Relaxed structures from a DFT study of Mn on Ga's site at the threading screw (c-type) dislocation in GaN (P63mc)

They can include metastable forms and reference structures, such as a clean host or a free molecule. Learned potentials proposed many of the starting structures, and made any amorphous part.

The defect in the dipole's cell (Ga335MnN336, charge -2, net moment 4.2 μB), relaxed in r2SCAN:
672
Lattice="17.5781 -19.2567 2.5678 20.6375 19.2567 -2.5087 0 0 10.3674" pbc="T T T"
N 15.38 13.303 -1.394
N 16.966 10.538 -1.338
N 23.312 10.563 -1.302
N 24.895 13.329 -1.294
N 20.139 10.554 -1.241
N 18.547 13.314 -1.192
N 21.722 13.324 -1.163
N 20.117 16.084 -0.955
N 23.292 16.093 -0.996
Ga 13.749 8.703 -0.916
Ga 26.522 8.725 -0.887
Ga 15.346 11.458 -0.801
Ga 15.342 5.952 -0.654
Ga 24.926 5.982 -0.669
Ga 16.94 8.706 -0.68
Ga 23.331 8.726 -0.663
Ga 24.926 11.475 -0.732
Ga 20.135 8.719 -0.593
Ga 18.536 11.462 -0.619
Ga 21.732 11.47 -0.597
Ga 16.934 14.212 -0.578
Ga 18.539 5.966 -0.502
Ga 21.731 5.98 -0.502
Ga 20.127 14.214 -0.464
Ga 23.322 14.222 -0.513
N 4.248 3.242 -0.26
Ga 16.949 3.215 -0.319
Ga 20.135 3.227 -0.265
Ga 23.307 3.245 -0.323
Ga 18.515 16.96 -0.252
Ga 21.704 16.966 -0.233
Ga 12.197 0.463 0.026
Ga 15.383 0.468 -0.001
Ga 18.566 0.472 0.015
Ga 21.734 0.485 0.029
Ga 24.874 0.516 0.013
N 7.492 3.233 0.049
N 32.794 3.21 -0.032
N 9.263 0.384 0.231
Ga 2.632 2.289 0.221
Ga 17.008 -2.283 0.329
Ga 5.827 2.287 0.345
Ga 23.384 -2.261 0.394
Ga 34.443 2.264 0.353
N 28.246 -3.168 0.491
Ga 13.826 -2.284 0.485
N 9.051 5.956 0.497
N 31.212 5.959 0.465
Ga 26.557 -2.234 0.629
Ga 31.195 2.28 0.609
N 29.481 3.196 0.702
N 10.62 8.709 0.695
N 29.652 8.73 0.729
Ga 24.98 -5.014 0.79
N 8.948 -3.148 0.774
N 10.735 3.22 0.801
Ga 32.856 5.015 0.82
N 7.43 -5.927 0.917
Ga 12.243 -5.025 0.907
Ga 10.634 -2.245 0.937
Ga 9.05 2.386 0.861
Ga 7.394 5.033 0.865
N 28.044 5.972 0.925
N 12.222 5.949 0.971
N 13.792 8.701 1.04
Ga 10.65 -7.775 1.137
Ga 26.569 -7.777 1.082
N 31.378 -3.163 1.141
Ga 8.985 7.783 1.147
N 26.479 8.735 1.069
Ga 28.152 -4.992 1.19
N 15.392 11.443 1.153
N 24.898 11.498 1.223
N 5.813 -3.166 1.311
Ga 29.681 5.004 1.3
N 15.371 5.924 1.303
N 24.893 5.959 1.287
N 16.963 8.69 1.274
N 23.311 8.723 1.291
N 18.554 11.465 1.335
Ga 29.739 -7.783 1.446
Ga 9.063 -4.988 1.36
N 13.802 3.139 1.442
N 26.459 3.177 1.372
Ga 10.582 5.027 1.387
N 20.137 8.709 1.36
N 21.725 11.481 1.357
N 16.978 14.224 1.376
N 23.309 14.253 1.442
Ga 7.478 -7.775 1.495
N 34.521 -3.17 1.509
Ga 29.732 -2.191 1.532
N 18.549 5.936 1.453
N 21.724 5.951 1.453
Ga 12.163 7.79 1.536
Ga 28.11 7.797 1.539
N 20.139 14.237 1.489
N 16.97 3.168 1.638
N 23.316 3.187 1.634
Ga 13.755 10.54 1.647
Ga 31.326 -5.028 1.68
N 7.163 -0.374 1.659
N 28.23 0.353 1.734
N 20.146 3.182 1.691
Ga 26.522 10.564 1.715
N 18.551 16.994 1.701
N 21.716 17.002 1.722
Ga 5.877 -5.033 1.781
N 1.024 -0.409 1.843
N 4.165 -0.391 1.799
N 32.878 -0.375 1.845
Ga 26.523 5.054 1.824
Ga 15.345 7.785 1.842
Ga 15.369 13.26 1.837
Ga 7.398 -2.256 1.885
N 36.069 -0.411 1.904
Ga 28.112 2.302 1.852
Ga 13.75 5.028 1.871
Ga 24.929 7.81 1.852
Ga 16.95 10.529 1.893
Ga 23.334 10.56 1.928
Ga 24.929 13.317 1.934
N 12.249 0.285 1.983
N 15.412 0.395 1.955
N 18.587 0.419 1.971
N 21.771 0.427 1.987
N 24.971 0.418 1.979
Ga 18.543 7.793 2.002
Ga 21.737 7.806 2.007
Ga 20.14 10.548 1.989
Ga 18.543 13.288 2.037
Ga 32.901 -2.288 2.137
N 29.531 -0.278 2.058
Ga 12.23 2.218 2.057
Ga 16.948 5.043 2.103
Ga 23.335 5.062 2.096
Ga 21.734 13.303 2.066
N 18.612 -16.022 2.238
Ga 4.25 -2.28 2.182
N 2.622 2.352 2.177
Ga 20.143 5.053 2.172
Ga 23.323 16.058 2.231
N 15.396 -16.029 2.285
N 17.017 -2.336 2.284
N 20.208 -2.324 2.271
Ga 8.807 0.344 2.304
Ga 15.379 2.289 2.324
Ga 24.932 2.32 2.306
N 34.455 2.346 2.311
N 5.804 2.38 2.294
Ga 20.128 16.043 2.273
N 13.838 -2.364 2.437
N 23.412 -2.32 2.354
Ga 18.561 2.302 2.407
Ga 21.746 2.312 2.412
N 17.002 -13.289 2.49
N 20.213 -13.282 2.502
N 18.614 -5.07 2.489
N 21.813 -5.06 2.54
N 13.787 -13.292 2.635
N 18.609 -10.547 2.6
N 17.012 -7.813 2.628
N 20.214 -7.805 2.617
N 15.42 -5.082 2.586
N 26.646 -2.338 2.609
Ga 2.602 0.463 2.58
Ga 5.719 0.474 2.577
N 31.246 2.434 2.6
N 23.425 -13.286 2.685
N 15.403 -10.553 2.676
N 21.816 -10.543 2.681
N 25.011 -5.047 2.746
Ga 17.005 -0.452 2.708
Ga 20.183 -0.443 2.714
Ga 23.374 -0.427 2.746
Ga 34.478 0.447 2.665
Ga 37.654 0.454 2.652
Ga 31.364 0.557 2.654
Ga 17.011 -16.973 2.785
N 13.813 -7.817 2.792
N 23.414 -7.797 2.757
Ga 13.845 -0.461 2.759
Ga 26.585 -0.42 2.769
N 8.959 2.269 2.815
N 7.422 5.063 2.819
N 32.849 5.091 2.775
N 12.198 -10.541 2.903
N 25.016 -10.546 2.914
N 12.232 -5.092 2.86
N 10.679 -2.424 2.897
Ga 18.606 -14.221 3.048
N 26.603 -7.794 3.038
Ga 18.617 -3.2 2.984
Ga 21.806 -3.186 3.024
Ga 4.203 3.214 2.966
Ga 15.411 -14.229 3.106
Ga 21.794 -14.219 3.139
N 10.609 -7.774 3.095
N 28.203 -5.059 3.148
Ga 15.444 -3.212 3.071
Ga 10.717 -0.536 3.108
N 9.031 7.772 3.105
Ga 17.014 -11.473 3.228
Ga 20.202 -11.464 3.234
Ga 17.028 -5.962 3.205
Ga 20.21 -5.949 3.185
Ga 25.005 -3.161 3.201
Ga 32.884 3.207 3.184
Ga 15.429 -8.723 3.337
Ga 18.614 -8.712 3.254
Ga 21.799 -8.704 3.322
Ga 23.393 -5.937 3.316
N 9.01 -4.994 3.321
Ga 7.377 3.181 3.262
N 10.628 4.978 3.348
N 29.626 5.051 3.266
Ga 13.823 -11.476 3.376
Ga 23.385 -11.465 3.398
N 29.786 -7.795 3.403
Ga 13.853 -5.977 3.383
Ga 12.302 -3.242 3.365
Ga 24.976 -8.706 3.538
N 7.433 -7.756 3.453
N 29.932 -2.481 3.476
N 12.205 7.757 3.494
N 28.064 7.8 3.498
Ga 12.237 -8.712 3.565
Ga 26.56 -5.945 3.61
N 31.417 -5.087 3.629
N 13.791 10.532 3.603
Ga 10.643 -11.48 3.67
Ga 10.655 -5.939 3.724
N 5.845 -4.982 3.74
Ga 28.193 -3.225 3.712
Ga 8.98 5.929 3.722
Ga 31.285 5.944 3.685
N 26.486 10.565 3.671
N 7.429 -2.174 3.844
N 27.951 2.25 3.808
N 13.797 4.988 3.829
N 26.458 5.042 3.78
N 15.377 7.767 3.798
N 24.894 7.803 3.807
N 16.967 10.536 3.846
N 15.381 13.3 3.789
Ga 9.063 -8.702 3.897
Ga 28.151 -8.709 3.87
Ga 29.628 3.223 3.864
Ga 10.573 8.704 3.922
N 20.14 10.552 3.942
N 23.313 10.563 3.882
N 24.896 13.328 3.89
Ga 29.749 -5.962 4.033
Ga 9.08 -3.168 3.978
N 12.246 2.177 4.002
Ga 10.569 3.142 3.996
N 23.303 5.042 4.05
N 18.553 7.781 3.955
N 21.724 7.796 3.96
Ga 29.702 8.714 3.958
N 18.55 13.31 3.991
N 21.723 13.323 4.021
Ga 7.479 -5.934 4.144
N 32.992 -2.27 4.085
N 4.256 -2.233 4.138
Ga 29.731 -0.691 4.12
N 16.967 5.014 4.058
N 20.139 5.029 4.125
Ga 12.154 5.935 4.198
Ga 28.107 5.972 4.16
N 20.12 16.082 4.229
N 23.294 16.092 4.188
N 15.385 2.247 4.277
N 24.873 2.287 4.258
Ga 13.75 8.702 4.268
Ga 26.523 8.726 4.297
Ga 31.391 -3.3 4.39
N 18.559 2.266 4.361
N 21.726 2.278 4.365
Ga 15.346 11.455 4.383
Ga 5.897 -3.178 4.536
N 2.648 0.502 4.532
N 5.851 0.535 4.51
Ga 15.343 5.952 4.53
Ga 24.926 5.984 4.517
Ga 16.941 8.705 4.503
Ga 23.332 8.726 4.521
Ga 24.927 11.475 4.451
N 31.324 0.414 4.606
N 34.504 0.485 4.617
N 37.679 0.492 4.606
Ga 26.516 3.252 4.59
Ga 20.136 8.718 4.591
Ga 18.537 11.459 4.565
Ga 21.733 11.47 4.587
Ga 16.937 14.206 4.606
N 17.011 -16.916 4.741
Ga 34.524 -3.228 4.734
N 13.778 -0.51 4.715
N 16.979 -0.49 4.662
N 20.16 -0.48 4.668
N 23.317 -0.475 4.699
N 26.409 -0.472 4.729
Ga 13.744 3.2 4.665
Ga 18.541 5.965 4.682
Ga 21.734 5.979 4.682
Ga 20.128 14.213 4.72
Ga 23.323 14.221 4.671
N 18.603 -3.225 4.939
Ga 7.508 -0.406 4.898
Ga 28.021 0.532 4.938
N 4.251 3.243 4.924
Ga 16.953 3.214 4.865
Ga 20.144 3.227 4.919
Ga 23.327 3.245 4.86
Ga 18.517 16.956 4.932
N 18.607 -14.172 5.002
N 15.396 -3.233 5.027
N 21.809 -3.219 4.98
Ga 4.26 -0.449 5.032
Ga 21.705 16.965 4.951
N 15.407 -14.177 5.062
N 21.803 -14.164 5.092
N 20.216 -5.961 5.14
Ga 1.058 -0.46 5.072
Ga 32.899 -0.503 5.058
Ga 36.087 -0.472 5.131
N 10.466 -0.409 5.088
N 32.844 3.227 5.131
N 17.009 -11.44 5.182
N 20.211 -11.435 5.187
N 18.613 -8.701 5.207
N 17.009 -5.966 5.159
N 25.022 -3.21 5.162
Ga 12.198 0.463 5.21
Ga 15.384 0.468 5.183
Ga 18.569 0.472 5.199
Ga 21.741 0.486 5.213
Ga 24.887 0.521 5.196
N 7.493 3.233 5.233
N 13.807 -11.439 5.33
N 15.408 -8.704 5.291
N 21.818 -8.7 5.277
N 13.798 -5.963 5.339
N 23.423 -5.958 5.273
N 12.169 -3.207 5.328
N 23.412 -11.445 5.353
N 9.264 0.384 5.415
Ga 2.636 2.289 5.405
Ga 15.419 -16.058 5.509
Ga 18.603 -16.049 5.466
N 12.201 -8.701 5.522
N 25.017 -8.712 5.495
Ga 17.009 -2.283 5.513
Ga 20.198 -2.276 5.498
Ga 5.829 2.287 5.528
Ga 34.468 2.267 5.54
N 10.607 -11.458 5.627
N 26.622 -5.953 5.569
Ga 23.388 -2.257 5.58
N 31.234 5.969 5.64
Ga 17.011 -13.302 5.719
Ga 20.195 -13.294 5.731
N 10.592 -5.936 5.684
Ga 18.613 -5.033 5.718
N 28.249 -3.17 5.672
Ga 13.826 -2.284 5.669
N 9.051 5.956 5.681
Ga 18.608 -10.544 5.83
N 28.198 -8.723 5.827
Ga 20.206 -7.785 5.847
Ga 15.427 -5.039 5.816
Ga 21.801 -5.024 5.769
Ga 26.57 -2.22 5.812
Ga 31.288 2.241 5.771
N 29.605 3.217 5.798
Ga 13.828 -13.302 5.862
Ga 23.378 -13.299 5.911
Ga 15.423 -10.548 5.906
Ga 21.795 -10.54 5.91
N 9.02 -8.7 5.854
Ga 17.02 -7.791 5.859
N 10.62 8.709 5.878
N 29.655 8.728 5.915
Ga 13.833 -7.793 6.022
Ga 23.393 -7.78 5.986
N 29.792 -5.951 5.99
Ga 24.984 -5.007 5.974
N 8.948 -3.148 5.958
Ga 9.05 2.386 6.045
N 10.736 3.22 5.985
Ga 7.395 5.034 6.049
Ga 32.869 5.013 6.009
Ga 12.236 -10.548 6.128
Ga 24.98 -10.549 6.142
N 7.43 -5.927 6.1
Ga 12.243 -5.025 6.091
Ga 10.634 -2.245 6.121
N 28.056 5.965 6.107
N 12.222 5.949 6.155
N 13.793 8.701 6.224
Ga 10.65 -7.774 6.321
Ga 26.569 -7.777 6.266
N 31.383 -3.171 6.322
Ga 8.986 7.783 6.331
N 26.484 8.731 6.252
N 15.392 11.442 6.337
Ga 28.151 -4.992 6.374
N 24.899 11.496 6.406
Ga 9.064 -4.987 6.544
N 5.814 -3.166 6.495
N 26.514 3.167 6.547
Ga 29.714 5.014 6.503
N 15.372 5.923 6.487
N 24.903 5.953 6.472
N 16.964 8.69 6.457
N 20.138 8.708 6.544
N 23.314 8.721 6.475
N 18.554 11.465 6.519
N 21.726 11.48 6.541
Ga 29.739 -7.785 6.63
N 13.803 3.139 6.626
Ga 10.582 5.027 6.571
N 18.551 5.935 6.637
N 21.729 5.949 6.637
N 16.978 14.224 6.56
N 23.309 14.252 6.626
Ga 7.479 -7.774 6.679
N 34.528 -3.181 6.691
Ga 29.736 -2.202 6.715
Ga 12.163 7.79 6.72
Ga 28.114 7.792 6.731
N 20.139 14.237 6.673
N 7.164 -0.374 6.843
N 16.973 3.167 6.822
N 23.337 3.183 6.816
Ga 13.756 10.541 6.83
Ga 31.327 -5.032 6.864
N 28.264 0.371 6.906
N 20.154 3.181 6.875
Ga 26.523 10.561 6.899
N 18.549 16.994 6.885
N 21.714 17.002 6.906
Ga 5.878 -5.033 6.965
N 1.027 -0.41 7.027
N 4.166 -0.391 6.982
N 32.9 -0.407 7.022
Ga 26.537 5.048 7.011
Ga 15.346 7.785 7.025
Ga 24.933 7.806 7.036
Ga 15.369 13.26 7.021
Ga 7.398 -2.255 7.069
N 36.076 -0.416 7.088
N 15.414 0.395 7.139
Ga 28.163 2.309 7.092
Ga 13.751 5.028 7.054
Ga 16.95 10.529 7.076
Ga 23.335 10.558 7.111
Ga 24.929 13.317 7.118
N 29.543 -0.292 7.232
N 12.25 0.285 7.166
N 18.589 0.42 7.155
N 21.776 0.427 7.17
N 24.981 0.415 7.159
Ga 12.231 2.218 7.241
Ga 18.544 7.792 7.185
Ga 21.739 7.805 7.191
Ga 20.14 10.547 7.173
Ga 18.543 13.289 7.221
Ga 21.734 13.302 7.25
Ga 32.91 -2.305 7.322
Ga 16.949 5.043 7.287
Ga 23.341 5.059 7.281
N 18.618 -16.02 7.421
Ga 4.25 -2.28 7.366
N 2.625 2.352 7.361
Ga 20.146 5.053 7.356
Ga 23.322 16.058 7.415
N 15.413 -16.026 7.464
N 17.018 -2.336 7.468
N 20.21 -2.324 7.454
N 23.415 -2.318 7.538
Ga 8.807 0.344 7.488
Ga 15.381 2.289 7.507
Ga 24.957 2.316 7.494
N 34.478 2.339 7.496
N 5.805 2.38 7.478
Ga 20.126 16.044 7.457
N 13.838 -2.364 7.62
Ga 18.565 2.302 7.59
Ga 21.757 2.312 7.594
N 17.006 -13.287 7.673
N 20.215 -13.281 7.686
N 18.615 -5.069 7.672
N 21.814 -5.059 7.723
N 31.332 2.363 7.691
N 13.796 -13.288 7.819
N 18.611 -10.546 7.784
N 17.013 -7.812 7.812
N 20.214 -7.804 7.8
N 15.42 -5.081 7.769
N 26.653 -2.326 7.789
Ga 34.482 0.441 7.844
Ga 2.603 0.462 7.764
Ga 5.72 0.474 7.761
Ga 31.383 0.522 7.83
Ga 37.656 0.453 7.836
N 23.426 -13.285 7.868
N 15.405 -10.551 7.86
N 21.817 -10.542 7.864
N 23.415 -7.795 7.941
N 25.013 -5.043 7.929
Ga 13.845 -0.461 7.943
Ga 17.006 -0.452 7.891
Ga 20.186 -0.442 7.898
Ga 23.38 -0.426 7.931
Ga 17.021 -16.972 7.969
N 13.814 -7.816 7.975
N 12.233 -5.092 8.043
Ga 26.598 -0.401 7.961
N 8.96 2.269 7.999
N 7.423 5.063 8.003
N 32.851 5.075 7.965
N 12.201 -10.537 8.084
N 25.016 -10.545 8.098
N 10.679 -2.424 8.081
Ga 18.609 -14.22 8.232
N 26.603 -7.793 8.222
Ga 18.618 -3.199 8.168
Ga 21.808 -3.185 8.207
Ga 4.204 3.214 8.151
Ga 15.417 -14.228 8.291
Ga 21.795 -14.218 8.322
N 10.609 -7.774 8.279
N 28.202 -5.058 8.333
Ga 15.445 -3.211 8.254
Ga 10.718 -0.536 8.292
N 9.032 7.772 8.289
Ga 17.016 -11.472 8.412
Ga 20.203 -11.464 8.417
Ga 18.615 -8.712 8.438
Ga 17.029 -5.961 8.388
Ga 20.211 -5.949 8.369
Ga 25.011 -3.155 8.383
Ga 7.378 3.181 8.446
Ga 32.878 3.183 8.363
N 29.628 5.084 8.434
Ga 15.431 -8.722 8.521
Ga 21.799 -8.703 8.506
Ga 23.395 -5.935 8.499
N 9.01 -4.994 8.505
Ga 12.302 -3.242 8.549
N 10.628 4.978 8.532
Ga 13.826 -11.474 8.559
Ga 23.386 -11.464 8.582
N 7.433 -7.757 8.637
N 29.786 -7.795 8.587
Ga 13.854 -5.976 8.567
Ga 12.239 -8.71 8.749
Ga 24.976 -8.706 8.722
N 29.931 -2.487 8.657
N 12.205 7.758 8.678
N 28.058 7.802 8.685
Ga 26.56 -5.944 8.794
N 31.418 -5.088 8.813
N 13.791 10.533 8.786
Ga 10.651 -11.477 8.859
Ga 10.655 -5.938 8.908
N 5.845 -4.982 8.923
Ga 28.193 -3.223 8.897
Ga 8.98 5.929 8.906
Ga 31.269 5.935 8.866
N 26.485 10.567 8.855
N 7.429 -2.174 9.028
N 27.838 2.158 9.045
Mn 29.633 3.119 9.025
N 13.796 4.989 9.012
N 26.455 5.033 8.966
N 15.377 7.767 8.981
N 24.892 7.802 8.99
Ga 9.063 -8.703 9.082
Ga 28.151 -8.709 9.053
N 18.552 7.783 9.138
N 21.723 7.798 9.143
Ga 10.573 8.704 9.106
Ga 29.701 8.71 9.138
Ga 29.748 -5.962 9.216
Ga 9.08 -3.168 9.162
N 12.245 2.177 9.185
Ga 10.568 3.142 9.179
N 16.965 5.015 9.241
N 23.299 5.042 9.234
Ga 7.478 -5.935 9.328
N 32.988 -2.271 9.272
N 4.255 -2.233 9.321
Ga 29.716 -0.692 9.294
N 20.136 5.03 9.309
Ga 28.121 5.955 9.329
N 24.833 2.278 9.442
Ga 12.154 5.935 9.382
N 15.383 2.247 9.46
N 18.553 2.266 9.544
N 21.711 2.276 9.547
Ga 31.389 -3.299 9.575
Ga 5.896 -3.178 9.72
N 2.645 0.502 9.716
N 5.849 0.535 9.694
N 16.976 -0.49 9.846
N 31.297 0.405 9.794
N 34.492 0.483 9.8
N 37.673 0.492 9.79
Ga 13.742 3.201 9.848
Ga 26.481 3.24 9.784
N 17.02 -16.917 9.926
Ga 34.521 -3.226 9.919
N 13.777 -0.51 9.899
N 20.155 -0.482 9.851
N 23.305 -0.48 9.883
N 26.376 -0.511 9.925
N 18.601 -3.226 10.123
Ga 7.507 -0.406 10.081
Ga 27.985 0.496 10.13
N 15.411 -14.178 10.246
N 18.608 -14.173 10.186
N 15.395 -3.233 10.21
N 21.805 -3.221 10.164
Ga 32.882 -0.494 10.242
Ga 4.258 -0.449 10.216
N 21.803 -14.164 10.276
N 17.008 -5.967 10.343
N 20.214 -5.962 10.324
N 25.013 -3.223 10.344
Ga 1.055 -0.459 10.255
Ga 36.08 -0.47 10.313
N 10.465 -0.409 10.272
N 17.01 -11.44 10.365
N 20.211 -11.436 10.371
N 18.613 -8.702 10.391
N 13.808 -11.442 10.514
N 23.412 -11.445 10.536
N 15.407 -8.705 10.475
N 21.817 -8.702 10.46
N 13.799 -5.963 10.523
N 23.42 -5.962 10.456
N 12.168 -3.208 10.512
Ga 18.606 -16.049 10.65
Ga 15.426 -16.06 10.694
N 12.203 -8.699 10.706
N 25.017 -8.713 10.679
Ga 20.196 -2.277 10.682
N 10.616 -11.453 10.815
N 26.621 -5.954 10.753
Ga 17.011 -13.303 10.902
Ga 20.195 -13.294 10.915
N 10.592 -5.937 10.868
Ga 18.612 -5.034 10.902
Ga 13.825 -13.308 11.044
Ga 18.608 -10.544 11.014
N 9.02 -8.7 11.038
N 28.199 -8.723 11.011
Ga 17.019 -7.792 11.042
Ga 20.206 -7.785 11.03
Ga 15.427 -5.039 10.999
Ga 21.8 -5.026 10.952
Ga 23.378 -13.299 11.095
Ga 15.423 -10.55 11.089
Ga 21.794 -10.54 11.093
Ga 13.833 -7.792 11.206
Ga 23.391 -7.782 11.169
N 29.792 -5.95 11.174
Ga 12.239 -10.547 11.313
Ga 24.98 -10.549 11.326
